Relaxed crystal structures

LuB3O6 (P21), relaxed in r2SCAN:
{"group": "P2_1", "cell": {"a": 4.369, "b": 4.179, "c": 9.248, "beta": 101.44}, "sites": [["Lu", "2a", 0.9679, 0.96, 0.829], ["B", "2a", 0.5525, 0.4638, 0.9248], ["B", "2a", 0.8241, 0.5375, 0.4981], ["B", "2a", 0.3932, 0.512, 0.65], ["O", "2a", 0.4801, 0.1225, 0.9363], ["O", "2a", 0.1197, -0.0252, 0.0828], ["O", "2a", 0.643, 0.113, 0.2049], ["O", "2a", 0.2985, 0.1022, 0.372], ["O", "2a", 0.8496, 0.1784, 0.4692], ["O", "2a", 0.3282, 0.1722, 0.6384]]}

LuAl3O6 (R3), relaxed in r2SCAN:
{"group": "R3", "cell": {"a": 4.991, "c": 13.229}, "sites": [["Lu", "3a", 0, 0, 0.358], ["Al", "3a", 0, 0, 0.1366], ["Al", "3a", 0, 0, 0.6289], ["Al", "3a", 0, 0, 0.8336], ["O", "9b", 0.3096, -0.0155, 0.2269], ["O", "9b", 0.6882, -0.0635, 0.7335]]}
